Relaxed structures from a DFT study of Cl at the Σ17 (410)[001] symmetric tilt grain boundary in fcc Cu

They can include metastable forms and reference structures, such as a clean host or a free molecule. Learned potentials proposed many of the starting structures, and made any amorphous part.

A periodic cell (ClCu161), relaxed in r2SCAN with the first 27 atoms held:
162
Lattice="5.3635 -7.3714 0 5.3635 7.3714 0 0 0 23.923" pbc="T T T"
Cu 3.576 -4.219 0
Cu 7.151 -4.219 0
Cu 1.788 -2.368 0
Cu 5.363 -2.368 0
Cu 8.939 -2.368 0
Cu 3.576 -0.563 0
Cu 7.151 -0.563 0
Cu 5.363 3.152 0
Cu 5.363 6.808 0
Cu 5.363 -5.794 1.153
Cu 3.576 1.577 1.153
Cu 7.151 1.577 1.153
Cu 1.788 -0.205 1.53
Cu 5.363 -0.205 1.53
Cu 8.939 -0.205 1.53
Cu 3.576 -2.046 1.851
Cu 7.151 -2.046 1.851
Cu 5.363 5.325 1.851
Cu 3.576 -2.046 22.072
Cu 7.151 -2.046 22.072
Cu 5.363 5.325 22.072
Cu 1.788 -0.205 22.393
Cu 5.363 -0.205 22.393
Cu 8.939 -0.205 22.393
Cu 5.363 -5.794 22.77
Cu 3.576 1.577 22.77
Cu 7.151 1.577 22.77
Cu 5.364 -3.66 2.183
Cu 3.577 3.711 2.183
Cu 7.15 3.711 2.185
Cu 1.789 2.01 2.721
Cu 5.365 2.009 2.722
Cu 8.938 2.01 2.72
Cu 5.363 -7.178 3.193
Cu 3.578 0.193 3.193
Cu 7.151 0.187 3.192
Cu 5.367 -1.554 3.599
Cu 8.94 -1.554 3.598
Cu 1.79 -1.548 3.602
Cu 3.575 -3.253 4.009
Cu 7.155 -3.254 4.005
Cu 5.366 4.119 4.01
Cu 5.362 -4.964 4.413
Cu 3.582 2.406 4.415
Cu 7.153 2.399 4.416
Cu 5.372 0.649 4.867
Cu 8.937 0.648 4.867
Cu 1.791 0.661 4.868
Cu 3.586 -1.096 5.324
Cu 7.157 -1.106 5.332
Cu 5.362 6.276 5.325
Cu 5.371 -2.827 5.751
Cu 3.58 4.546 5.751
Cu 7.156 4.544 5.752
Cu 3.573 -4.553 6.157
Cu 7.157 -4.538 6.154
Cu 5.379 2.818 6.157
Cu 5.357 -6.267 6.571
Cu 3.595 1.104 6.571
Cu 7.159 1.082 6.58
Cu 5.377 -0.657 7.042
Cu 8.943 -0.655 7.043
Cu 1.796 -0.634 7.002
Cu 3.589 -2.404 7.475
Cu 7.16 -2.387 7.502
Cu 5.369 4.968 7.475
Cu 5.34 -4.115 7.897
Cu 7.161 3.238 7.911
Cu 3.617 3.257 7.896
Cu 5.401 1.536 8.32
Cu 8.919 1.535 8.323
Cu 1.797 1.559 8.28
Cu 3.592 -0.189 8.699
Cu 7.16 -0.202 8.744
Cu 5.369 7.181 8.7
Cu 1.801 -1.987 9.089
Cu 5.321 -2.007 9.234
Cu 9.002 -2.008 9.236
Cu 7.16 -3.707 9.573
Cu 3.539 -3.704 9.762
Cu 5.422 3.67 9.759
Cu 5.32 -5.366 10.019
Cu 3.639 2.005 10.017
Cu 7.16 2.003 10.102
Cu 1.8 0.27 10.334
Cu 5.336 0.178 10.448
Cu 8.988 0.174 10.45
Cu 3.415 -1.523 10.783
Cu 7.16 -1.541 10.757
Cu 5.552 5.85 10.784
Cu 5.067 -2.98 11.777
Cu 3.903 4.401 11.776
Cu 5.442 -6.777 11.965
Cu 7.161 0.531 11.964
Cu 3.52 0.592 11.964
Cu 5.372 2.316 11.963
Cu 8.952 2.314 11.965
Cl 7.182 -4.076 12.06
Cu 7.163 4.151 12.057
Cu 3.54 -1.564 13.123
Cu 7.158 -1.577 13.144
Cu 5.421 5.813 13.126
Cu 5.349 0.178 13.48
Cu 8.972 0.176 13.479
Cu 1.797 0.171 13.569
Cu 7.16 2.022 13.82
Cu 5.34 -5.425 13.933
Cu 3.617 1.948 13.931
Cu 3.594 -3.73 14.154
Cu 5.365 3.644 14.152
Cu 7.155 -3.727 14.411
Cu 1.799 -2.049 14.736
Cu 5.353 -2.01 14.729
Cu 8.965 -2.012 14.728
Cu 3.591 -0.231 15.214
Cu 7.159 -0.216 15.173
Cu 5.364 7.141 15.216
Cu 1.798 1.506 15.644
Cu 5.397 1.52 15.606
Cu 8.92 1.521 15.607
Cu 5.339 -4.141 16.041
Cu 3.617 3.231 16.039
Cu 7.158 3.224 16.007
Cu 3.576 -2.428 16.429
Cu 5.378 4.945 16.428
Cu 7.159 -2.398 16.455
Cu 1.795 -0.678 16.893
Cu 5.371 -0.666 16.893
Cu 8.943 -0.664 16.892
Cu 3.591 1.077 17.35
Cu 7.156 1.07 17.341
Cu 5.362 -6.294 17.351
Cu 3.57 -4.567 17.77
Cu 7.158 -4.559 17.769
Cu 5.379 2.804 17.77
Cu 5.362 -2.84 18.176
Cu 3.586 4.533 18.176
Cu 7.156 4.527 18.17
Cu 3.58 -1.114 18.593
Cu 7.154 -1.112 18.602
Cu 5.368 6.26 18.593
Cu 1.791 0.64 19.045
Cu 5.369 0.638 19.058
Cu 8.939 0.638 19.057
Cu 5.364 -4.978 19.505
Cu 3.579 2.393 19.505
Cu 7.154 2.388 19.511
Cu 3.574 -3.261 19.917
Cu 7.152 -3.261 19.916
Cu 5.369 4.11 19.916
Cu 1.79 -1.558 20.321
Cu 5.362 -1.56 20.325
Cu 8.943 -1.559 20.324
Cu 5.365 -7.185 20.728
Cu 3.576 0.187 20.729
Cu 7.153 0.183 20.734
Cu 1.788 2.002 21.198
Cu 5.364 2.005 21.201
Cu 8.941 2.004 21.202
Cu 5.364 -3.663 21.738
Cu 3.576 3.709 21.738
Cu 7.152 3.709 21.738

A periodic cell (ClCu161), relaxed in r2SCAN with the first 27 atoms held:
162
Lattice="5.3635 -7.3714 0 5.3635 7.3714 0 0 0 23.923" pbc="T T T"
Cu 3.576 -4.219 0
Cu 7.151 -4.219 0
Cu 1.788 -2.368 0
Cu 5.363 -2.368 0
Cu 8.939 -2.368 0
Cu 3.576 -0.563 0
Cu 7.151 -0.563 0
Cu 5.363 3.152 0
Cu 5.363 6.808 0
Cu 5.363 -5.794 1.153
Cu 3.576 1.577 1.153
Cu 7.151 1.577 1.153
Cu 1.788 -0.205 1.53
Cu 5.363 -0.205 1.53
Cu 8.939 -0.205 1.53
Cu 3.576 -2.046 1.851
Cu 7.151 -2.046 1.851
Cu 5.363 5.325 1.851
Cu 3.576 -2.046 22.072
Cu 7.151 -2.046 22.072
Cu 5.363 5.325 22.072
Cu 1.788 -0.205 22.393
Cu 5.363 -0.205 22.393
Cu 8.939 -0.205 22.393
Cu 5.363 -5.794 22.77
Cu 3.576 1.577 22.77
Cu 7.151 1.577 22.77
Cu 5.363 -3.662 2.187
Cu 3.577 3.71 2.187
Cu 7.151 3.71 2.188
Cu 1.789 2.007 2.724
Cu 5.364 2.008 2.726
Cu 8.94 2.006 2.727
Cu 5.365 -7.183 3.196
Cu 3.578 0.19 3.196
Cu 7.153 0.191 3.198
Cu 1.792 -1.554 3.605
Cu 5.365 -1.556 3.604
Cu 8.94 -1.554 3.605
Cu 3.577 -3.254 4.014
Cu 7.156 -3.255 4.013
Cu 5.365 4.118 4.014
Cu 5.369 -4.969 4.416
Cu 3.578 2.401 4.423
Cu 7.155 2.402 4.424
Cu 5.368 0.649 4.878
Cu 8.943 0.647 4.877
Cu 1.793 0.65 4.873
Cu 3.586 -1.102 5.334
Cu 7.153 -1.105 5.338
Cu 5.368 6.27 5.339
Cu 5.374 -2.834 5.761
Cu 3.581 4.543 5.763
Cu 7.157 4.543 5.762
Cu 3.586 -4.554 6.162
Cu 7.158 -4.551 6.162
Cu 5.37 2.82 6.165
Cu 5.37 -6.274 6.579
Cu 3.584 1.095 6.586
Cu 7.161 1.092 6.588
Cu 1.803 -0.65 7.032
Cu 5.373 -0.655 7.047
Cu 8.941 -0.658 7.044
Cu 3.594 -2.416 7.492
Cu 7.157 -2.416 7.508
Cu 5.373 4.961 7.503
Cu 5.372 -4.127 7.923
Cu 3.584 3.246 7.91
Cu 7.166 3.242 7.907
Cu 5.375 1.542 8.322
Cu 8.958 1.548 8.322
Cu 1.789 1.556 8.32
Cu 3.595 -0.203 8.723
Cu 7.152 -0.209 8.727
Cu 5.377 7.164 8.706
Cu 1.821 -2.002 9.172
Cu 5.363 -2.008 9.211
Cu 8.949 -2.013 9.213
Cu 3.576 -3.711 9.738
Cu 7.165 -3.71 9.748
Cu 5.384 3.631 9.717
Cu 5.373 -5.289 10.116
Cu 3.592 2.039 10.085
Cu 7.161 2.024 10.079
Cu 1.849 0.234 10.357
Cu 5.368 0.201 10.412
Cu 8.909 0.218 10.363
Cu 3.569 -1.578 10.807
Cu 7.148 -1.57 10.799
Cu 5.424 5.705 10.763
Cu 3.623 4.264 11.847
Cl 5.37 -7.004 11.97
Cu 5.37 -3.161 11.963
Cu 3.6 0.576 11.961
Cu 7.147 0.57 11.958
Cu 5.374 2.385 11.961
Cu 1.913 2.49 11.967
Cu 8.832 2.483 11.954
Cu 7.127 4.259 12.055
Cu 3.591 -1.572 13.119
Cu 7.178 -1.591 13.112
Cu 5.329 5.685 13.151
Cu 5.377 0.196 13.505
Cu 1.84 0.218 13.558
Cu 8.896 0.216 13.564
Cu 5.367 -5.296 13.806
Cu 3.588 2.025 13.842
Cu 7.154 2.029 13.836
Cu 3.575 -3.712 14.173
Cu 7.164 -3.719 14.191
Cu 5.369 3.624 14.212
Cu 1.797 -2.014 14.712
Cu 5.377 -2.012 14.709
Cu 8.929 -2.014 14.745
Cu 3.592 -0.21 15.195
Cu 7.148 -0.214 15.196
Cu 5.367 7.153 15.212
Cu 1.783 1.542 15.601
Cu 5.371 1.536 15.6
Cu 8.952 1.545 15.602
Cu 5.365 -4.133 16
Cu 3.579 3.236 16.015
Cu 7.16 3.24 16.012
Cu 3.585 -2.419 16.414
Cu 7.148 -2.42 16.428
Cu 5.372 4.956 16.423
Cu 1.797 -0.662 16.878
Cu 5.366 -0.657 16.877
Cu 8.939 -0.657 16.889
Cu 5.367 -6.283 17.342
Cu 3.579 1.088 17.335
Cu 7.155 1.089 17.334
Cu 3.58 -4.557 17.759
Cu 7.154 -4.556 17.76
Cu 5.369 2.817 17.756
Cu 5.363 -2.837 18.16
Cu 3.58 4.541 18.162
Cu 7.156 4.539 18.16
Cu 3.581 -1.106 18.584
Cu 7.148 -1.104 18.586
Cu 5.367 6.266 18.586
Cu 1.79 0.643 19.043
Cu 5.366 0.648 19.043
Cu 8.94 0.644 19.047
Cu 5.363 -4.973 19.504
Cu 3.578 2.4 19.498
Cu 7.152 2.399 19.5
Cu 3.574 -3.255 19.91
Cu 7.153 -3.255 19.908
Cu 5.365 4.117 19.91
Cu 1.79 -1.556 20.318
Cu 5.364 -1.556 20.317
Cu 8.938 -1.555 20.318
Cu 5.364 -7.186 20.727
Cu 3.577 0.19 20.724
Cu 7.15 0.189 20.727
Cu 1.789 2.005 21.195
Cu 5.364 2.007 21.197
Cu 8.938 2.006 21.198
Cu 5.365 -3.661 21.732
Cu 3.575 3.71 21.735
Cu 7.15 3.71 21.737

A slab (ClCu162), relaxed in r2SCAN with the first 27 atoms held:
163
Lattice="5.3635 -7.3714 0 5.3635 7.3714 0 0 0 35.94" pbc="T T F"
Cu 3.577 -2.036 16.774
Cu 7.152 -2.036 16.774
Cu 5.364 5.335 16.774
Cu 1.789 -0.191 17.088
Cu 5.364 -0.191 17.088
Cu 8.94 -0.191 17.088
Cu 5.364 -5.777 17.466
Cu 3.577 1.594 17.466
Cu 7.152 1.594 17.466
Cu 3.577 -4.198 18.611
Cu 7.152 -4.198 18.611
Cu 1.789 -2.352 18.621
Cu 5.364 -2.352 18.621
Cu 8.94 -2.352 18.621
Cu 3.577 -0.542 18.62
Cu 7.152 -0.542 18.62
Cu 5.364 3.173 18.611
Cu 5.364 6.829 18.62
Cu 5.364 -5.769 19.77
Cu 3.577 1.602 19.77
Cu 7.152 1.602 19.77
Cu 1.789 -0.186 20.148
Cu 5.364 -0.186 20.148
Cu 8.94 -0.186 20.148
Cu 3.577 -2.028 20.471
Cu 7.152 -2.028 20.471
Cu 5.364 5.343 20.471
Cl 5.376 1.063 4.893
Cu 3.619 0.693 6.398
Cu 7.132 0.695 6.396
Cu 5.375 -6.654 6.478
Cu 5.375 2.516 6.797
Cu 1.803 2.399 6.872
Cu 8.947 2.399 6.873
Cu 5.374 -3.26 7.268
Cu 3.553 4.158 7.274
Cu 7.196 4.157 7.274
Cu 7.134 -1.514 7.648
Cu 5.375 5.855 7.619
Cu 3.615 -1.513 7.651
Cu 1.841 0.184 7.993
Cu 8.908 0.182 7.992
Cu 5.374 0.213 8.113
Cu 5.374 -5.41 8.534
Cu 3.596 1.969 8.508
Cu 7.152 1.969 8.509
Cu 5.374 3.718 8.919
Cu 3.589 -3.649 8.958
Cu 7.159 -3.649 8.958
Cu 1.797 -1.911 9.377
Cu 5.375 -1.924 9.387
Cu 8.953 -1.91 9.377
Cu 3.58 -0.189 9.815
Cu 7.168 -0.19 9.815
Cu 5.374 7.177 9.781
Cu 1.798 1.53 10.245
Cu 8.949 1.53 10.244
Cu 5.374 1.548 10.257
Cu 5.374 -4.109 10.682
Cu 3.586 3.269 10.676
Cu 7.164 3.269 10.676
Cu 3.584 -2.369 11.115
Cu 7.163 -2.369 11.115
Cu 5.374 4.994 11.101
Cu 1.791 -0.633 11.542
Cu 5.372 -0.632 11.549
Cu 8.954 -0.634 11.541
Cu 5.37 -6.274 11.99
Cu 3.582 1.102 11.991
Cu 7.16 1.103 11.991
Cu 3.583 -4.54 12.422
Cu 7.158 -4.54 12.421
Cu 5.371 2.834 12.424
Cu 5.369 -2.812 12.843
Cu 3.581 4.559 12.844
Cu 7.157 4.559 12.845
Cu 3.578 -1.08 13.274
Cu 7.158 -1.08 13.275
Cu 5.368 6.288 13.266
Cu 1.792 0.663 13.717
Cu 5.368 0.663 13.721
Cu 8.943 0.663 13.718
Cu 5.368 -4.96 14.171
Cu 3.579 2.411 14.171
Cu 7.156 2.41 14.171
Cu 3.579 -3.241 14.592
Cu 7.153 -3.241 14.592
Cu 5.366 4.131 14.591
Cu 1.789 -1.538 15.008
Cu 5.366 -1.538 15.006
Cu 8.943 -1.537 15.008
Cu 5.366 -7.166 15.414
Cu 3.577 0.206 15.419
Cu 7.154 0.206 15.419
Cu 1.789 2.018 15.879
Cu 5.366 2.019 15.881
Cu 8.942 2.018 15.879
Cu 5.365 -3.649 16.421
Cu 3.577 3.722 16.418
Cu 7.153 3.723 16.418
Cu 5.364 -3.642 20.82
Cu 3.577 3.73 20.82
Cu 7.152 3.73 20.821
Cu 1.79 2.025 21.355
Cu 5.365 2.025 21.355
Cu 8.94 2.025 21.355
Cu 5.365 -7.158 21.82
Cu 3.577 0.213 21.819
Cu 7.152 0.213 21.819
Cu 1.789 -1.532 22.236
Cu 5.365 -1.532 22.236
Cu 8.94 -1.532 22.236
Cu 3.577 -3.234 22.648
Cu 7.152 -3.234 22.648
Cu 5.364 4.138 22.648
Cu 5.365 -4.95 23.062
Cu 3.577 2.421 23.063
Cu 7.153 2.421 23.063
Cu 1.791 0.674 23.514
Cu 5.366 0.673 23.514
Cu 8.942 0.674 23.514
Cu 3.58 -1.072 23.967
Cu 7.155 -1.072 23.967
Cu 5.367 6.299 23.967
Cu 5.368 -2.804 24.403
Cu 3.58 4.567 24.403
Cu 7.157 4.567 24.403
Cu 3.582 -4.525 24.815
Cu 7.157 -4.525 24.815
Cu 5.369 2.846 24.815
Cu 5.37 -6.253 25.242
Cu 3.582 1.118 25.243
Cu 7.157 1.119 25.242
Cu 1.794 -0.624 25.691
Cu 5.37 -0.625 25.691
Cu 8.946 -0.624 25.691
Cu 3.583 -2.361 26.14
Cu 7.158 -2.361 26.14
Cu 5.37 5.011 26.14
Cu 5.37 -4.079 26.573
Cu 3.582 3.292 26.573
Cu 7.158 3.292 26.572
Cu 1.794 1.575 26.98
Cu 5.37 1.574 26.98
Cu 8.945 1.575 26.98
Cu 3.582 -0.177 27.397
Cu 7.157 -0.177 27.396
Cu 5.37 7.194 27.396
Cu 1.794 -1.97 27.902
Cu 5.369 -1.97 27.903
Cu 8.945 -1.97 27.902
Cu 3.582 -3.679 28.322
Cu 7.158 -3.679 28.322
Cu 5.37 3.693 28.322
Cu 5.369 -5.403 28.678
Cu 3.582 1.968 28.678
Cu 7.157 1.968 28.678
Cu 1.795 0.255 29.067
Cu 5.37 0.255 29.068
Cu 8.946 0.255 29.067
Cu 3.582 -1.431 29.456
Cu 7.157 -1.431 29.455
Cu 5.37 5.94 29.454

A slab (ClCu161), relaxed in r2SCAN with the first 27 atoms held:
162
Lattice="5.3635 -7.3714 0 5.3635 7.3714 0 0 0 35.94" pbc="T T F"
Cu 3.577 -2.036 16.774
Cu 7.152 -2.036 16.774
Cu 5.364 5.335 16.774
Cu 1.789 -0.191 17.088
Cu 5.364 -0.191 17.088
Cu 8.94 -0.191 17.088
Cu 5.364 -5.777 17.466
Cu 3.577 1.594 17.466
Cu 7.152 1.594 17.466
Cu 3.577 -4.198 18.611
Cu 7.152 -4.198 18.611
Cu 1.789 -2.352 18.621
Cu 5.364 -2.352 18.621
Cu 8.94 -2.352 18.621
Cu 3.577 -0.542 18.62
Cu 7.152 -0.542 18.62
Cu 5.364 3.173 18.611
Cu 5.364 6.829 18.62
Cu 5.364 -5.769 19.77
Cu 3.577 1.602 19.77
Cu 7.152 1.602 19.77
Cu 1.789 -0.186 20.148
Cu 5.364 -0.186 20.148
Cu 8.94 -0.186 20.148
Cu 3.577 -2.028 20.471
Cu 7.152 -2.028 20.471
Cu 5.364 5.343 20.471
Cu 5.373 -6.65 6.475
Cu 3.586 0.721 6.474
Cu 7.162 0.721 6.473
Cu 1.798 2.408 6.862
Cu 5.374 2.408 6.861
Cu 8.949 2.409 6.861
Cu 5.373 -3.244 7.256
Cu 3.585 4.127 7.256
Cu 7.161 4.128 7.256
Cu 3.587 -1.518 7.618
Cu 7.162 -1.518 7.618
Cu 5.373 5.854 7.618
Cu 1.798 0.188 8.033
Cu 5.374 0.188 8.033
Cu 8.948 0.188 8.034
Cu 5.373 -5.395 8.531
Cu 3.586 1.976 8.531
Cu 7.161 1.976 8.531
Cu 3.586 -3.642 8.948
Cu 7.162 -3.642 8.948
Cu 5.374 3.73 8.948
Cu 1.799 -1.917 9.367
Cu 5.375 -1.917 9.367
Cu 8.95 -1.917 9.367
Cu 3.586 -0.196 9.806
Cu 7.161 -0.196 9.806
Cu 5.374 7.176 9.806
Cu 1.798 1.533 10.245
Cu 5.373 1.532 10.246
Cu 8.949 1.533 10.245
Cu 5.374 -4.102 10.679
Cu 3.587 3.27 10.679
Cu 7.162 3.27 10.679
Cu 3.585 -2.37 11.11
Cu 7.161 -2.37 11.111
Cu 5.373 5.002 11.11
Cu 1.796 -0.637 11.543
Cu 5.371 -0.637 11.544
Cu 8.948 -0.637 11.543
Cu 5.37 -6.271 11.99
Cu 3.583 1.1 11.99
Cu 7.158 1.1 11.99
Cu 3.582 -4.54 12.422
Cu 7.158 -4.54 12.421
Cu 5.37 2.831 12.422
Cu 5.368 -2.813 12.842
Cu 3.582 4.559 12.843
Cu 7.157 4.559 12.843
Cu 3.579 -1.082 13.274
Cu 7.156 -1.081 13.274
Cu 5.368 6.29 13.274
Cu 1.791 0.661 13.716
Cu 5.367 0.662 13.715
Cu 8.943 0.662 13.715
Cu 5.367 -4.961 14.171
Cu 3.579 2.411 14.171
Cu 7.155 2.411 14.172
Cu 3.578 -3.241 14.59
Cu 7.154 -3.24 14.59
Cu 5.366 4.131 14.591
Cu 1.79 -1.538 15.009
Cu 5.366 -1.538 15.007
Cu 8.941 -1.538 15.008
Cu 5.366 -7.165 15.418
Cu 3.578 0.206 15.417
Cu 7.153 0.206 15.417
Cu 1.79 2.017 15.878
Cu 5.365 2.017 15.877
Cu 8.941 2.017 15.877
Cu 5.365 -3.649 16.417
Cu 3.577 3.722 16.419
Cu 7.153 3.722 16.419
Cu 5.365 -3.642 20.822
Cu 3.579 3.73 20.823
Cu 7.15 3.73 20.819
Cu 1.79 2.024 21.356
Cu 5.365 2.025 21.358
Cu 8.94 2.026 21.354
Cu 5.365 -7.158 21.822
Cu 3.579 0.212 21.822
Cu 7.152 0.214 21.822
Cu 1.789 -1.53 22.235
Cu 5.366 -1.532 22.232
Cu 8.94 -1.531 22.234
Cu 3.577 -3.232 22.647
Cu 7.155 -3.234 22.645
Cu 5.365 4.139 22.657
Cu 5.365 -4.95 23.062
Cu 3.58 2.421 23.063
Cu 7.152 2.426 23.061
Cu 1.794 0.674 23.516
Cu 5.37 0.673 23.518
Cu 8.939 0.677 23.513
Cu 3.584 -1.07 23.971
Cu 7.155 -1.074 23.969
Cu 5.362 6.303 23.967
Cu 5.374 -2.801 24.398
Cu 3.581 4.569 24.406
Cu 7.158 4.574 24.402
Cu 3.581 -4.521 24.815
Cu 7.162 -4.523 24.812
Cu 5.369 2.836 24.831
Cu 5.368 -6.251 25.241
Cu 3.591 1.116 25.25
Cu 7.156 1.118 25.243
Cu 1.797 -0.622 25.689
Cu 5.379 -0.618 25.696
Cu 8.932 -0.62 25.692
Cu 3.587 -2.35 26.135
Cu 5.374 5.017 26.138
Cu 7.161 -2.347 26.153
Cu 5.367 -4.074 26.56
Cu 3.593 3.296 26.565
Cu 7.152 3.297 26.554
Cu 5.38 1.539 27.029
Cu 1.796 1.558 26.963
Cu 8.938 1.571 26.97
Cu 3.602 -0.192 27.427
Cu 5.357 7.185 27.385
Cu 7.146 -0.208 27.461
Cu 1.825 -1.97 27.9
Cu 8.909 -1.954 27.905
Cu 5.385 -1.94 27.878
Cu 3.596 -3.662 28.29
Cu 7.147 -3.689 28.256
Cu 5.364 3.701 28.305
Cu 5.368 -5.393 28.658
Cu 3.56 1.99 28.654
Cu 7.186 1.993 28.654
Cu 1.77 0.263 29.04
Cu 8.962 0.267 29.04
Cu 5.415 0.316 29.176
Cu 5.385 5.928 29.426
Cu 3.534 -1.473 29.534
Cl 4.867 -0.683 31.12

A slab (ClCu162), relaxed in r2SCAN with the first 27 atoms held:
163
Lattice="5.3635 -7.3714 0 5.3635 7.3714 0 0 0 35.94" pbc="T T F"
Cu 3.577 -2.036 16.774
Cu 7.152 -2.036 16.774
Cu 5.364 5.335 16.774
Cu 1.789 -0.191 17.088
Cu 5.364 -0.191 17.088
Cu 8.94 -0.191 17.088
Cu 5.364 -5.777 17.466
Cu 3.577 1.594 17.466
Cu 7.152 1.594 17.466
Cu 3.577 -4.198 18.611
Cu 7.152 -4.198 18.611
Cu 1.789 -2.352 18.621
Cu 5.364 -2.352 18.621
Cu 8.94 -2.352 18.621
Cu 3.577 -0.542 18.62
Cu 7.152 -0.542 18.62
Cu 5.364 3.173 18.611
Cu 5.364 6.829 18.62
Cu 5.364 -5.769 19.77
Cu 3.577 1.602 19.77
Cu 7.152 1.602 19.77
Cu 1.789 -0.186 20.148
Cu 5.364 -0.186 20.148
Cu 8.94 -0.186 20.148
Cu 3.577 -2.028 20.471
Cu 7.152 -2.028 20.471
Cu 5.364 5.343 20.471
Cu 5.374 -6.65 6.473
Cu 3.585 0.722 6.475
Cu 7.162 0.721 6.474
Cu 1.798 2.409 6.861
Cu 5.374 2.409 6.862
Cu 8.95 2.408 6.862
Cu 5.373 -3.243 7.257
Cu 3.585 4.128 7.256
Cu 7.161 4.128 7.257
Cu 3.586 -1.517 7.619
Cu 7.162 -1.517 7.618
Cu 5.374 5.854 7.618
Cu 1.797 0.189 8.033
Cu 5.373 0.189 8.034
Cu 8.95 0.188 8.033
Cu 5.373 -5.395 8.531
Cu 3.585 1.977 8.531
Cu 7.161 1.977 8.531
Cu 3.586 -3.641 8.948
Cu 7.161 -3.641 8.948
Cu 5.373 3.73 8.948
Cu 1.799 -1.916 9.367
Cu 5.375 -1.916 9.367
Cu 8.95 -1.916 9.367
Cu 3.586 -0.195 9.806
Cu 7.162 -0.196 9.806
Cu 5.373 7.176 9.806
Cu 1.797 1.533 10.245
Cu 5.373 1.533 10.245
Cu 8.949 1.533 10.245
Cu 5.374 -4.102 10.679
Cu 3.586 3.27 10.679
Cu 7.162 3.27 10.679
Cu 3.586 -2.369 11.111
Cu 7.161 -2.369 11.111
Cu 5.373 5.002 11.11
Cu 1.796 -0.636 11.544
Cu 5.372 -0.636 11.543
Cu 8.947 -0.636 11.544
Cu 5.371 -6.271 11.991
Cu 3.582 1.101 11.99
Cu 7.159 1.101 11.99
Cu 3.583 -4.54 12.421
Cu 7.158 -4.54 12.422
Cu 5.37 2.831 12.421
Cu 5.369 -2.812 12.843
Cu 3.581 4.559 12.842
Cu 7.157 4.559 12.842
Cu 3.58 -1.081 13.275
Cu 7.156 -1.081 13.274
Cu 5.368 6.29 13.274
Cu 1.792 0.662 13.717
Cu 5.367 0.662 13.716
Cu 8.943 0.662 13.716
Cu 5.367 -4.96 14.172
Cu 3.579 2.411 14.171
Cu 7.155 2.411 14.171
Cu 3.578 -3.241 14.591
Cu 7.154 -3.241 14.591
Cu 5.366 4.13 14.591
Cu 1.79 -1.539 15.008
Cu 5.366 -1.538 15.008
Cu 8.942 -1.539 15.008
Cu 5.366 -7.165 15.416
Cu 3.578 0.206 15.418
Cu 7.153 0.206 15.418
Cu 1.79 2.018 15.879
Cu 5.366 2.017 15.878
Cu 8.941 2.018 15.879
Cu 5.365 -3.649 16.419
Cu 3.577 3.722 16.419
Cu 7.153 3.723 16.42
Cu 5.364 -3.641 20.824
Cu 3.576 3.729 20.819
Cu 7.153 3.729 20.82
Cu 1.79 2.025 21.356
Cu 5.365 2.024 21.355
Cu 8.94 2.025 21.357
Cu 5.365 -7.16 21.819
Cu 3.577 0.213 21.818
Cu 7.153 0.213 21.819
Cu 1.791 -1.532 22.236
Cu 5.365 -1.533 22.239
Cu 8.94 -1.533 22.236
Cu 3.576 -3.234 22.65
Cu 7.154 -3.234 22.65
Cu 5.365 4.138 22.646
Cu 5.366 -4.95 23.06
Cu 3.579 2.421 23.063
Cu 7.152 2.421 23.064
Cu 1.792 0.673 23.512
Cu 5.367 0.674 23.517
Cu 8.942 0.673 23.513
Cu 3.586 -1.072 23.967
Cu 7.149 -1.071 23.965
Cu 5.368 6.299 23.967
Cu 5.37 -2.809 24.41
Cu 3.58 4.568 24.403
Cu 7.158 4.568 24.404
Cu 3.584 -4.531 24.818
Cu 7.157 -4.532 24.818
Cu 5.37 2.846 24.816
Cu 5.371 -6.255 25.238
Cu 3.58 1.114 25.242
Cu 7.16 1.114 25.242
Cu 1.799 -0.623 25.684
Cu 5.37 -0.619 25.707
Cu 8.942 -0.624 25.683
Cu 3.584 -2.359 26.133
Cu 7.158 -2.36 26.133
Cu 5.371 5.012 26.135
Cu 5.371 -4.095 26.582
Cu 3.581 3.287 26.559
Cu 7.162 3.287 26.559
Cu 1.787 1.558 26.997
Cu 5.371 1.573 26.974
Cu 8.954 1.558 26.998
Cu 3.561 -0.175 27.417
Cu 7.18 -0.176 27.417
Cu 5.37 7.183 27.384
Cu 1.79 -1.96 27.891
Cu 5.372 -1.977 27.885
Cu 8.952 -1.96 27.891
Cu 3.567 -3.679 28.305
Cu 7.176 -3.678 28.305
Cu 5.371 3.71 28.308
Cu 5.37 -5.357 28.702
Cu 3.602 1.98 28.668
Cu 7.14 1.979 28.669
Cu 5.371 0.246 29.064
Cu 1.831 0.274 29.131
Cu 8.915 0.273 29.128
Cu 3.604 -1.464 29.447
Cu 7.139 -1.463 29.449
Cu 5.371 5.867 29.493
Cl 5.388 -6.99 30.836
